Relaxed point defects in Tl3NbS4 (Fdd2)

Each is one defect in a periodic cell, named by the atoms that it adds and removes. Nearby atoms may have rearranged, and its site needn't be the most stable one. Unless it was free, the lattice is the bulk crystal's, which may come from another functional.

Nb in place of one Tl atom (Nb17S64Tl47, charge +3, atomic moments summing to 0.8 μB), loosely relaxed in r2SCAN+rVV10:
128
Lattice="14.3222 0 -4.1861 0 -15.3318 4.1861 0 0 -16.7444" pbc="T T T"
S 12.398 -1.357 -18.959
S 12.092 -6.877 -17.862
Tl 11.306 -3.893 -17.155
S 9.139 -9.055 -16.84
S 9.345 -1.093 -16.826
Tl 7.533 -3.765 -16.351
Nb 10.771 -7.609 -16.144
S 4.783 -0.672 -15.841
S 4.469 -9.563 -15.115
S 9.782 -5.791 -15.134
Tl 10.06 -11.523 -14.958
Tl 4.139 -3.831 -15.023
Tl 7.207 -7.714 -14.788
S 12.108 -8.67 -14.616
S 2.248 -6.533 -14.644
Tl 13.8 -11.443 -14.44
Tl 0.414 -3.779 -14.436
S 12.887 -1.14 -14.243
Nb 10.704 -15.294 -14.106
Nb 14.003 -3.113 -13.684
S 7.097 -12.776 -13.323
S 7.317 -2.335 -13.29
S 11.632 -13.478 -13.044
S 2.613 -1.81 -13.029
S 5.685 -5.717 -12.818
Tl 14.269 -15.324 -12.733
Tl 3.918 -12.582 -12.698
S 8.777 -9.48 -12.661
Tl 10.281 -2.446 -12.486
Tl 3.803 -8.504 -12.363
Tl 10.641 -6.697 -12.434
S 1.577 -10.553 -12.285
S 12.795 -4.404 -12.266
Tl 0.219 -7.589 -12.122
Tl 14.169 -7.551 -12.132
Nb 7.551 -11.2 -11.761
Nb 6.856 -4.019 -11.834
S 0.253 -4.35 -11.271
S 14.199 -10.908 -11.219
Tl 11.027 -10.128 -10.764
Tl 3.411 -5.203 -10.815
S 8.833 -4.667 -10.828
S 5.614 -10.5 -10.719
S 12.854 -0.991 -10.692
S 1.812 -13.904 -10.545
Tl 7.207 -7.628 -10.513
Tl 3.765 -0.895 -10.452
Tl 7.239 -0.398 -10.463
Tl 7.176 -14.867 -10.448
Tl 10.604 -14.461 -10.446
S 8.865 -12.064 -10.104
S 5.547 -3.263 -10.118
Nb 3.51 -15.313 -9.896
S 12.067 -7.045 -9.527
S 2.255 -8.439 -9.439
Tl 2.926 -11.45 -8.718
Tl 11.516 -4 -8.74
S 9.636 -1.095 -8.583
S 4.865 -14.183 -8.425
S 12.901 -13.243 -8.412
S 9.078 -8.973 -8.367
S 5.232 -6.335 -8.408
S 1.483 -2.126 -8.391
Nb 0.026 -0.024 -8.335
Tl 6.733 -11.513 -7.975
Tl 7.708 -3.797 -8.045
Nb 3.58 -7.755 -7.707
Nb 10.798 -7.613 -7.72
S 9.6 -14.411 -7.406
S 4.77 -0.989 -7.409
S 4.529 -9.58 -6.688
S 9.928 -5.728 -6.722
Tl 10.111 -11.292 -6.508
S 12.664 -2.007 -6.518
Tl 4.305 -4.048 -6.422
Tl 7.16 -7.618 -6.302
S 12.104 -8.801 -6.245
S 2.253 -6.638 -6.2
S 1.464 -14.261 -5.913
Tl 13.862 -11.609 -5.762
Nb 3.426 -0.25 -5.753
Nb 10.94 -15.13 -5.736
Tl 0.514 -3.884 -5.737
Nb 13.874 -3.694 -5.567
Nb 0.401 -12.268 -5.323
S 7.036 -12.957 -4.976
S 7.187 -2.592 -5.022
S 11.636 -13.336 -4.498
Tl 10.324 -2.616 -4.45
S 2.684 -2.029 -4.519
S 8.659 -9.624 -4.335
S 5.559 -5.829 -4.191
Tl 4.129 -12.985 -4.117
Tl 3.763 -8.625 -3.953
Tl 0.151 -8.199 -3.965
Tl 14.169 -7.296 -4.01
S 1.671 -11.094 -3.871
Tl 10.505 -6.833 -3.904
S 12.561 -4.548 -3.9
Nb 7.512 -11.378 -3.417
Nb 6.757 -4.059 -3.356
S 14.213 -10.179 -3.063
S 0.018 -5.277 -2.942
S 5.541 -10.733 -2.4
S 1.519 -14.38 -2.344
Tl 11.098 -10.311 -2.326
Tl 3.154 -5.067 -2.272
S 8.703 -4.745 -2.321
Tl 7.138 -7.694 -2.112
Tl 7.185 -15.079 -2.028
Tl 6.967 -0.283 -2.006
Tl 10.871 -14.556 -1.874
Tl 3.378 -0.799 -1.872
S 8.811 -12.273 -1.764
S 5.451 -3.081 -1.758
S 2.309 -8.319 -1.164
S 12.764 -12.403 -0.408
S 1.498 -2.93 -0.402
Tl 2.844 -11.304 -0.307
S 4.733 -14.294 -0.224
Tl 14.294 -15.296 -0.124
S 5.259 -6.287 -0.029
Tl 0.026 -15.315 0.213
Tl 6.665 -11.616 0.315
Nb 3.572 -7.683 0.626
S 9.421 -14.589 0.894
S 1.676 -13.285 1.989
Nb 0.376 -11.598 2.816

Tl in place of one S atom (Nb16S63Tl49, charge +1), loosely relaxed in r2SCAN+rVV10:
128
Lattice="14.3222 0 -4.1861 0 -15.3318 4.1861 0 0 -16.7444" pbc="T T T"
S 12.404 -1.35 -18.815
S 12.02 -6.935 -17.809
Tl 11.337 -3.736 -17.039
S 12.588 -12.582 -16.925
S 9.015 -8.951 -16.744
S 9.379 -1.063 -16.733
Tl 0.094 -0.084 -16.669
Tl 14.318 -8.09 -16.542
Tl 7.624 -3.808 -16.367
Nb 10.711 -7.575 -16.044
S 4.841 -0.34 -15.946
Tl 10.038 -11.544 -15.057
S 9.786 -5.757 -14.991
S 4.459 -9.632 -14.903
Tl 4.237 -3.913 -14.94
S 12.825 -1.94 -14.855
S 12.04 -8.741 -14.583
Tl 7.166 -7.726 -14.563
S 2.225 -6.612 -14.54
Tl 0.417 -3.882 -14.283
Tl 13.731 -11.484 -14.147
Nb 10.73 -15.256 -14.01
Nb 13.942 -3.708 -13.924
S 7.391 -12.893 -13.382
S 7.105 -2.413 -13.393
S 2.555 -1.646 -13.233
S 11.651 -13.374 -13.004
Tl 4.523 -12.778 -12.943
Tl 10.333 -2.594 -12.846
S 5.538 -5.677 -12.704
S 8.906 -9.599 -12.617
Tl 1.903 -10.896 -12.462
Tl 14.224 -7.337 -12.357
Tl 10.535 -6.782 -12.253
S 12.601 -4.555 -12.278
Tl 3.994 -8.457 -12.113
Nb 6.736 -3.967 -11.788
Nb 7.746 -11.347 -11.743
S 14.281 -10.243 -11.334
S 0.111 -5.294 -11.288
S 5.726 -10.721 -10.827
S 8.705 -4.667 -10.797
S 1.944 -13.592 -10.564
Tl 3.201 -5.152 -10.57
S 12.372 -1.385 -10.574
Tl 11.191 -10.155 -10.532
Tl 7.215 -7.63 -10.52
Tl 3.357 -0.909 -10.405
Tl 6.977 -0.333 -10.408
Tl 7.354 -14.939 -10.347
Tl 11.039 -14.478 -10.211
S 5.433 -3.116 -10.11
Nb 3.555 -15.122 -9.956
S 9.014 -12.194 -10.042
S 11.996 -6.882 -9.461
S 2.36 -8.435 -9.436
S 1.561 -3.017 -8.706
S 12.814 -12.415 -8.647
Tl 11.389 -3.722 -8.628
Tl 2.98 -11.507 -8.477
Tl 0.005 -15.223 -8.446
S 4.9 -14.161 -8.376
S 9.023 -8.92 -8.365
S 5.316 -6.336 -8.39
S 9.352 -1.115 -8.447
Tl 0.054 -0.06 -8.428
Tl 14.274 -0.042 -8.444
Tl 6.753 -11.503 -8.001
Tl 7.608 -3.801 -8.043
Nb 3.636 -7.725 -7.68
Nb 10.725 -7.539 -7.689
S 9.453 -14.626 -7.491
S 4.754 -0.643 -7.505
Tl 10.084 -11.494 -6.558
S 4.591 -9.52 -6.602
S 9.823 -5.704 -6.632
Tl 4.26 -3.807 -6.565
S 1.632 -13.472 -6.326
S 12.775 -1.873 -6.316
S 12.062 -8.712 -6.239
Tl 7.179 -7.596 -6.234
S 2.28 -6.576 -6.234
Tl 0.424 -3.893 -5.969
Tl 13.874 -11.447 -5.95
Nb 10.709 -15.296 -5.715
Nb 3.538 -0.035 -5.677
Nb 0.43 -11.721 -5.488
Nb 13.924 -3.662 -5.469
S 7.164 -12.847 -4.995
S 7.133 -2.436 -4.934
S 11.645 -13.468 -4.674
S 2.615 -1.894 -4.685
Tl 4.009 -12.751 -4.352
Tl 10.321 -2.594 -4.367
S 8.762 -9.57 -4.287
S 5.511 -5.717 -4.264
Tl 0.107 -7.99 -4.002
Tl 14.2 -7.334 -4.03
S 1.723 -10.766 -3.867
Tl 3.779 -8.499 -3.897
Tl 10.528 -6.787 -3.918
S 12.606 -4.564 -3.827
Nb 7.582 -11.31 -3.392
Nb 6.713 -4.006 -3.354
S 14.309 -10.228 -2.881
S 0.063 -5.156 -2.916
S 5.625 -10.618 -2.389
S 8.686 -4.713 -2.383
Tl 10.994 -10.116 -2.245
Tl 3.174 -5.178 -2.165
Tl 7.258 -14.979 -2.073
S 1.853 -13.941 -2.096
Tl 7.128 -7.648 -2.135
Tl 6.992 -0.407 -2.085
Tl 10.881 -14.543 -1.931
Tl 3.318 -0.976 -1.91
S 8.889 -12.19 -1.725
Nb 14.238 -12.145 -1.697
S 5.434 -3.161 -1.649
S 2.368 -8.417 -1.037
S 1.568 -3.036 -0.262
Tl 2.896 -11.619 -0.2
S 4.906 -14.26 -0.013
S 5.293 -6.39 0.104
Tl 6.684 -11.514 0.298
Nb 3.589 -7.777 0.774
S 9.5 -14.685 0.913
S 1.608 -13.579 2.03

Tl in place of one S atom (Nb16S63Tl49, charge +3), relaxed in r2SCAN+rVV10:
128
Lattice="14.3222 0 -4.1861 0 -15.3318 4.1861 0 0 -16.7444" pbc="T T T"
S 12.493 -1.35 -18.795
S 11.99 -6.895 -17.868
Tl 11.286 -3.751 -17.065
S 12.741 -12.232 -17.036
S 9.072 -8.959 -16.755
S 9.46 -0.989 -16.712
Tl 7.529 -3.694 -16.373
Nb 10.749 -7.564 -16.076
S 4.952 -0.948 -15.832
S 4.609 -9.637 -15.06
Tl 10.147 -11.478 -14.977
S 9.838 -5.74 -14.999
S 12.736 -1.948 -14.851
S 12.062 -8.808 -14.657
Tl 4.266 -4.054 -14.724
Tl 7.236 -7.589 -14.648
S 2.294 -6.666 -14.618
Tl 14.068 -11.396 -14.409
Tl 0.365 -3.904 -14.258
Nb 3.615 -0.305 -14.112
Nb 10.833 -15.22 -14.001
Nb 13.987 -3.595 -13.911
S 7.201 -12.73 -13.572
S 7.1 -2.543 -13.223
Tl 14.046 -7.163 -13.126
S 11.803 -13.379 -13.022
Tl 3.998 -12.883 -13.006
S 2.646 -2.058 -12.967
Tl 10.289 -2.657 -12.847
Tl 0.163 -8.118 -12.654
S 8.639 -9.376 -12.531
S 5.555 -5.861 -12.523
S 1.832 -10.901 -12.396
Tl 3.888 -8.628 -12.385
S 12.717 -4.567 -12.267
Tl 10.516 -6.759 -12.227
Nb 7.619 -11.319 -11.855
Nb 6.734 -4.115 -11.643
S 0.232 -5.207 -11.234
S 5.671 -10.77 -10.774
Tl 11.102 -10.103 -10.77
S 1.975 -14.238 -10.703
S 8.744 -4.755 -10.713
S 12.425 -1.326 -10.749
Tl 7.359 -15.058 -10.368
Tl 7.015 -7.895 -10.391
Tl 3.427 -0.888 -10.355
Tl 7.082 -0.429 -10.384
S 9.029 -12.258 -10.312
Tl 3.244 -5.388 -10.313
Tl 11.193 -14.361 -10.225
S 5.421 -3.278 -9.947
S 2.336 -8.956 -9.719
S 12.032 -7.027 -9.342
Tl 3.215 -11.997 -9.077
S 12.925 -11.905 -8.802
Tl 11.465 -3.976 -8.591
S 1.531 -2.756 -8.647
Tl 0.068 -15.313 -8.426
S 4.915 -14.449 -8.447
S 9.085 -9.145 -8.447
S 9.47 -0.988 -8.413
Tl 14.299 -0.147 -8.415
Tl 6.895 -11.777 -8.11
Tl 7.857 -3.621 -8.035
Tl 14.295 -8.041 -7.712
Nb 10.646 -7.67 -7.654
S 9.488 -14.58 -7.502
Nb 2.769 -8.704 -7.542
S 3.492 -6.555 -7.417
S 4.89 -0.523 -7.448
S 14.319 -5.094 -7.05
S 4.453 -10.049 -6.804
S 9.619 -5.848 -6.703
Tl 4.612 -3.334 -6.697
S 1.557 -13.037 -6.596
S 0.607 -9.201 -6.569
Tl 6.809 -7.707 -6.582
Tl 10.106 -11.437 -6.507
S 12.547 -1.912 -6.343
S 11.927 -8.731 -6.053
Tl 0.256 -3.422 -6.069
Tl 13.886 -11.446 -5.854
Nb 10.796 -15.257 -5.763
Nb 3.61 -0.007 -5.614
Nb 0.641 -11.318 -5.447
Nb 13.797 -3.592 -5.437
S 7.172 -12.869 -5.086
S 7.139 -2.502 -4.997
Tl 2.625 -5.496 -4.875
S 11.803 -13.465 -4.725
Tl 4.099 -12.886 -4.61
S 2.831 -1.938 -4.632
S 8.492 -9.419 -4.515
Tl 0.064 -15.177 -4.367
Tl 10.287 -2.51 -4.266
S 5.546 -5.863 -4.229
Tl 14.225 -7.232 -4.065
Tl 3.803 -8.759 -3.883
Tl 10.372 -6.76 -3.905
S 12.506 -4.565 -3.826
S 1.92 -10.988 -3.619
Nb 7.506 -11.245 -3.549
Nb 6.67 -4.039 -3.386
S 14.26 -10.078 -2.949
S 5.517 -10.678 -2.509
Tl 11.127 -10.038 -2.366
S 8.601 -4.681 -2.329
S 1.831 -14.059 -2.056
Tl 7.148 -7.665 -2.11
Tl 10.965 -14.333 -1.966
Tl 7.103 -0.319 -2.016
Tl 7.369 -14.886 -1.915
S 8.894 -12.054 -1.924
S 5.395 -3.083 -1.757
Tl 3.305 -0.861 -1.785
Tl 3.128 -5.008 -1.645
S 2.436 -8.42 -1.138
Tl 2.966 -11.602 -0.295
S 1.397 -2.843 -0.201
Tl 14.14 -15.271 -0.098
S 4.916 -14.182 0.057
S 5.328 -6.349 0.059
Tl 6.766 -11.461 0.27
Nb 3.664 -7.804 0.674
S 9.611 -14.596 0.919
S 1.417 -13.471 1.832
Nb 0.367 -11.681 2.783

Tl in place of one S atom (Nb16S63Tl49, charge -1), loosely relaxed in r2SCAN+rVV10:
128
Lattice="14.3222 0 -4.1861 0 -15.3318 4.1861 0 0 -16.7444" pbc="T T T"
S 12.365 -1.392 -18.794
Tl 6.917 -0.321 -18.668
Nb 10.644 -0.023 -18.16
S 12.092 -6.99 -17.846
Tl 11.379 -3.766 -17.019
S 9.084 -8.978 -16.761
S 9.324 -1.183 -16.678
Tl 7.587 -3.864 -16.382
Nb 10.775 -7.592 -16.078
S 4.814 -0.641 -15.835
S 9.827 -5.764 -15.051
S 4.537 -9.566 -14.987
Tl 10.062 -11.621 -14.923
Tl 4.215 -3.78 -14.892
S 12.884 -1.887 -14.866
Tl 7.189 -7.689 -14.632
S 2.205 -6.626 -14.569
Tl 13.656 -11.393 -14.519
S 12.064 -8.702 -14.545
Tl 0.406 -3.917 -14.299
Nb 13.983 -3.666 -13.933
S 7.201 -12.794 -13.36
S 7.171 -2.43 -13.411
Tl 3.995 -12.918 -13.277
S 2.517 -1.7 -13.115
S 11.522 -13.515 -12.923
Tl 10.35 -2.594 -12.879
Tl 14.275 -15.119 -12.714
S 5.593 -5.693 -12.72
S 8.827 -9.557 -12.585
Tl 0.138 -8.153 -12.354
Tl 14.208 -7.334 -12.297
Tl 10.542 -6.785 -12.302
S 12.632 -4.542 -12.302
Tl 4.019 -8.603 -12.154
Tl 1.9 -10.893 -12.113
Nb 6.777 -3.974 -11.804
Nb 7.649 -11.305 -11.711
S 14.3 -10.257 -11.377
S 0.106 -5.227 -11.325
S 8.754 -4.654 -10.819
S 1.942 -13.739 -10.686
Tl 3.207 -5.158 -10.678
S 5.749 -10.56 -10.642
Tl 11.175 -10.217 -10.604
S 12.287 -1.389 -10.638
Tl 7.181 -7.669 -10.503
Tl 7.276 -14.934 -10.359
Tl 3.365 -0.89 -10.345
Tl 6.943 -0.315 -10.348
Tl 10.957 -14.554 -10.192
S 8.964 -12.218 -10.079
S 5.46 -3.116 -10.14
Nb 3.537 -15.222 -9.929
S 11.996 -6.921 -9.49
S 2.385 -8.18 -9.445
S 12.82 -12.425 -8.688
Tl 2.832 -11.327 -8.715
Tl 11.378 -3.758 -8.669
S 1.611 -3.016 -8.7
Tl 14.269 -0.098 -8.528
S 4.898 -14.188 -8.407
S 9.046 -8.962 -8.368
S 9.337 -1.108 -8.414
Tl 0.052 -0.011 -8.433
S 5.334 -6.226 -8.33
Tl 7.627 -3.811 -8.064
Tl 6.718 -11.529 -7.99
Nb 10.742 -7.577 -7.703
Nb 3.653 -7.611 -7.645
S 9.382 -14.597 -7.456
S 4.792 -0.632 -7.465
S 9.842 -5.739 -6.652
S 4.602 -9.461 -6.64
Tl 10.061 -11.484 -6.541
Tl 4.281 -3.76 -6.54
S 1.639 -13.476 -6.364
S 12.757 -1.909 -6.385
S 12.089 -8.745 -6.259
Tl 7.183 -7.62 -6.258
S 2.298 -6.505 -6.16
Tl 13.887 -11.488 -5.971
Tl 0.435 -3.838 -5.975
Nb 10.663 -15.295 -5.71
Nb 0.44 -11.721 -5.531
Nb 13.925 -3.67 -5.505
S 7.153 -12.829 -4.985
S 7.169 -2.5 -5.019
S 11.653 -13.493 -4.671
S 2.643 -1.858 -4.667
Tl 3.987 -12.742 -4.377
Tl 10.326 -2.592 -4.388
S 8.754 -9.559 -4.273
S 5.544 -5.754 -4.262
Tl 14.28 -0.064 -4.171
Tl 0.124 -8.004 -4.024
Tl 14.226 -7.362 -4.003
S 1.728 -10.766 -3.897
Tl 3.799 -8.51 -3.917
Tl 10.549 -6.83 -3.908
S 12.605 -4.581 -3.871
Nb 7.577 -11.301 -3.377
Nb 6.751 -4.024 -3.396
S 0.09 -5.166 -2.944
S 5.623 -10.614 -2.368
S 8.712 -4.724 -2.4
Tl 11.122 -10.214 -2.236
Tl 3.21 -5.143 -2.211
S 1.888 -13.911 -2.106
Tl 7.139 -7.667 -2.112
Tl 7.29 -14.977 -1.988
Tl 10.906 -14.513 -1.885
Tl 3.303 -0.941 -1.862
S 8.883 -12.206 -1.731
S 5.453 -3.141 -1.734
Nb 3.568 -15.327 -1.467
S 2.374 -8.403 -1.07
S 12.543 -12.523 -0.278
S 1.545 -3.004 -0.28
Tl 2.846 -11.537 -0.123
S 4.942 -14.221 -0.001
S 5.279 -6.31 0.06
Tl 6.733 -11.502 0.351
Nb 3.604 -7.73 0.728
S 9.416 -14.732 0.949
S 0.027 -10.247 1.273
S 1.431 -13.742 1.897
Nb 0.137 -12.012 2.674

Tl in place of one S atom (Nb16S63Tl49, charge -3), relaxed in r2SCAN+rVV10:
128
Lattice="14.3222 0 -4.1861 0 -15.3318 4.1861 0 0 -16.7444" pbc="T T T"
S 12.527 -1.342 -18.767
S 11.952 -6.999 -17.885
S 12.826 -12.343 -17.054
Tl 11.437 -3.871 -16.983
S 8.925 -8.979 -16.759
S 9.431 -1.069 -16.714
Tl 7.594 -3.759 -16.369
Nb 10.659 -7.624 -16.118
S 4.792 -0.723 -15.811
S 4.56 -9.569 -15.133
Tl 10.151 -11.443 -15.01
S 9.813 -5.765 -15.038
Tl 4.194 -3.916 -14.943
S 11.992 -8.812 -14.689
S 2.243 -6.626 -14.674
S 12.62 -1.915 -14.718
Tl 7.139 -7.626 -14.564
Tl 13.96 -11.414 -14.312
Tl 0.493 -3.899 -14.287
Nb 10.821 -15.27 -13.96
Nb 3.531 -0.082 -14.028
Nb 13.844 -3.609 -13.796
S 7.129 -12.975 -13.326
S 7.111 -2.444 -13.322
S 2.638 -1.911 -12.96
S 11.736 -13.417 -12.943
S 8.814 -9.693 -12.771
Tl 4.001 -12.819 -12.732
Tl 10.286 -2.582 -12.674
S 5.402 -5.676 -12.583
Tl 0.021 -0.001 -12.496
S 1.782 -10.774 -12.276
Tl 3.878 -8.55 -12.294
Tl 0.12 -7.985 -12.3
Tl 10.651 -6.852 -12.328
S 12.534 -4.523 -12.163
Nb 7.629 -11.381 -11.799
Nb 6.654 -3.973 -11.718
S 14.301 -10.119 -11.297
S 0.03 -5.118 -11.23
S 5.672 -10.685 -10.794
S 8.622 -4.715 -10.777
Tl 11.184 -10.186 -10.613
Tl 7.205 -7.618 -10.609
S 12.33 -1.244 -10.558
S 1.819 -14.045 -10.516
Tl 7.277 -14.974 -10.408
Tl 6.977 -0.326 -10.392
Tl 3.119 -5.11 -10.345
Tl 11.007 -14.446 -10.159
Tl 3.289 -0.863 -10.192
S 8.964 -12.223 -10.146
S 5.395 -3.04 -10.051
S 2.336 -8.437 -9.631
S 11.904 -6.945 -9.443
S 12.803 -12.291 -8.673
Tl 2.958 -11.468 -8.725
Tl 11.38 -3.785 -8.717
S 1.429 -2.82 -8.595
S 5.492 -6.409 -8.457
Tl 14.288 -15.293 -8.423
S 4.871 -14.244 -8.398
S 8.945 -8.984 -8.409
S 9.378 -0.949 -8.369
Tl 14.311 -0.106 -8.428
Tl 0.088 -7.29 -8.22
Tl 6.754 -11.619 -8.035
Nb 3.771 -7.875 -7.914
Tl 7.468 -3.729 -7.873
Nb 10.596 -7.554 -7.689
S 4.8 -0.574 -7.457
S 9.426 -14.514 -7.443
S 14.227 -5.288 -6.975
S 4.613 -9.744 -6.786
S 9.693 -5.703 -6.666
Tl 4.272 -4.217 -6.685
Tl 10.039 -11.328 -6.522
S 1.638 -13.365 -6.398
S 12.62 -2.004 -6.348
S 11.868 -8.7 -6.169
Tl 7.099 -7.753 -6.235
Tl 2.248 -6.501 -6.064
Tl 13.892 -11.299 -6.01
Nb 10.704 -15.137 -5.663
Tl 0.444 -3.976 -5.734
Nb 3.528 -0.038 -5.647
Nb 0.456 -11.631 -5.502
Nb 13.855 -3.69 -5.424
S 7.196 -12.866 -4.943
S 7.295 -2.361 -4.861
S 11.707 -13.327 -4.638
S 2.627 -1.884 -4.626
Tl 4.051 -12.68 -4.42
Tl 3.911 -8.512 -4.261
S 5.707 -5.687 -4.329
Tl 14.28 -0.017 -4.28
S 8.764 -9.598 -4.16
Tl 0.165 -8.048 -4.19
Tl 14.238 -7.33 -4.215
Tl 10.354 -2.561 -4.219
S 1.813 -10.712 -3.899
Tl 10.447 -6.775 -3.945
S 12.611 -4.59 -3.726
Nb 7.649 -11.391 -3.289
Nb 6.786 -3.958 -3.326
Tl 3.022 -5.239 -2.709
S 5.692 -10.781 -2.268
Tl 11.2 -10.215 -2.254
S 8.718 -4.675 -2.279
Tl 6.942 -7.752 -2.186
S 1.812 -13.97 -2.083
Tl 7.063 -0.415 -2.091
Tl 7.264 -14.943 -2.008
Tl 11.021 -14.475 -1.921
Tl 3.359 -0.914 -1.901
S 9.006 -12.258 -1.654
S 5.406 -3.144 -1.692
S 2.473 -8.287 -1.253
Tl 2.937 -11.491 -0.34
S 1.483 -2.914 -0.282
S 4.866 -14.252 0.036
S 5.357 -6.278 0.072
Tl 6.778 -11.606 0.419
Nb 3.647 -7.704 0.606
S 9.616 -14.662 0.956
S 0.004 -10.159 1.224
S 1.602 -13.443 1.965
Nb 0.453 -11.677 2.842

Tl in place of one S atom (Nb16S63Tl49, charge +2, atomic moments summing to 0.7 μB), loosely relaxed in r2SCAN+rVV10:
128
Lattice="14.3222 0 -4.1861 0 -15.3318 4.1861 0 0 -16.7444" pbc="T T T"
S 12.353 -1.34 -18.827
S 11.98 -6.907 -17.798
Tl 11.285 -3.69 -17.013
S 9 -8.953 -16.719
S 9.356 -1.068 -16.696
Tl 0.127 -0.075 -16.632
Tl 14.28 -8.02 -16.465
Tl 7.563 -3.805 -16.34
Nb 10.68 -7.551 -16.029
S 4.886 -0.316 -15.928
S 9.744 -5.746 -14.969
Tl 10.053 -11.446 -14.933
S 4.395 -9.631 -14.936
Tl 4.183 -4.017 -14.916
S 12.774 -1.923 -14.829
S 12.026 -8.718 -14.578
Tl 7.126 -7.717 -14.583
S 2.219 -6.618 -14.553
Tl 0.387 -3.865 -14.264
Tl 13.734 -11.534 -14.175
Nb 10.716 -15.233 -13.94
Nb 13.917 -3.676 -13.904
S 7.151 -2.488 -13.381
S 7.308 -12.857 -13.35
S 2.582 -1.665 -13.233
Tl 1.418 -11.16 -13.026
S 11.68 -13.382 -12.919
Tl 4.439 -12.722 -12.875
Tl 10.355 -2.548 -12.737
S 8.868 -9.578 -12.631
S 5.525 -5.768 -12.61
Tl 14.243 -7.325 -12.386
Tl 3.786 -8.369 -12.261
Tl 10.539 -6.779 -12.252
S 12.604 -4.522 -12.229
Nb 6.743 -4.014 -11.763
Nb 7.673 -11.305 -11.734
S 14.236 -10.282 -11.505
S 0.106 -5.265 -11.263
S 5.649 -10.647 -10.845
S 8.71 -4.676 -10.749
Tl 11.174 -10.178 -10.558
S 1.973 -13.602 -10.528
Tl 7.23 -7.627 -10.49
Tl 3.184 -5.079 -10.5
S 12.427 -1.278 -10.546
Tl 7.182 -0.321 -10.468
Tl 3.402 -0.89 -10.427
Tl 7.365 -14.963 -10.286
Tl 10.987 -14.471 -10.135
S 5.483 -3.08 -10.107
S 8.944 -12.173 -10.041
Nb 3.585 -15.135 -9.937
S 2.387 -8.464 -9.453
S 12.023 -6.89 -9.475
S 12.851 -12.397 -8.735
S 1.547 -2.974 -8.716
Tl 11.477 -3.753 -8.634
Tl 3.051 -11.509 -8.506
S 9.467 -1.058 -8.451
Tl 0.086 -0.006 -8.468
Tl 0.015 -15.274 -8.448
S 5.335 -6.331 -8.398
S 4.931 -14.188 -8.344
S 9.086 -8.937 -8.307
Tl 6.767 -11.491 -7.971
Tl 7.643 -3.745 -8.027
Nb 3.65 -7.721 -7.697
Nb 10.759 -7.496 -7.681
S 4.805 -0.612 -7.537
S 9.697 -14.363 -7.255
S 9.847 -5.643 -6.663
S 4.614 -9.484 -6.587
Tl 4.334 -3.819 -6.602
Tl 10.219 -11.208 -6.474
S 1.641 -13.492 -6.389
S 2.292 -6.558 -6.259
Tl 13.991 -11.297 -6.168
S 12.104 -8.629 -6.207
Tl 7.182 -7.556 -6.239
S 12.737 -1.882 -6.209
Tl 0.51 -3.899 -6.006
Nb 3.607 -0.047 -5.685
Nb 0.439 -11.716 -5.631
Nb 10.912 -15.151 -5.514
Nb 13.93 -3.675 -5.446
S 7.134 -12.847 -4.973
S 7.184 -2.41 -4.898
S 2.82 -1.965 -4.677
Tl 4.022 -12.755 -4.374
S 11.995 -13.367 -4.29
S 8.74 -9.54 -4.256
S 5.52 -5.691 -4.285
Tl 10.336 -2.711 -4.266
Tl 0.181 -0.435 -4.204
S 1.752 -10.722 -4.05
Tl 0.164 -7.908 -3.99
Tl 3.816 -8.473 -3.875
Tl 14.112 -7.506 -3.863
Tl 10.469 -6.749 -3.907
S 12.66 -4.66 -3.812
Nb 7.579 -11.311 -3.377
Nb 6.702 -3.983 -3.339
S 14.279 -10.537 -3.039
S 0.046 -5.075 -2.978
Nb 13.641 -12.704 -2.571
S 5.621 -10.628 -2.366
S 8.653 -4.716 -2.338
Tl 10.974 -10.065 -2.19
Tl 3.153 -5.144 -2.221
Tl 7.252 -14.968 -2.072
S 1.844 -14.021 -2.056
Tl 7.119 -7.638 -2.137
Tl 6.975 -0.398 -2.027
Tl 3.321 -0.92 -1.875
S 8.905 -12.186 -1.725
Tl 10.681 -14.767 -1.649
S 5.393 -3.147 -1.648
S 2.254 -8.464 -1.053
S 12.687 -12.692 -0.49
S 1.579 -3.04 -0.261
Tl 2.884 -11.699 -0.209
S 4.953 -14.237 -0.029
S 5.229 -6.406 0.05
Tl 6.71 -11.511 0.314
Nb 3.527 -7.795 0.714
S 9.443 -14.563 1.051
S 1.426 -13.625 1.973
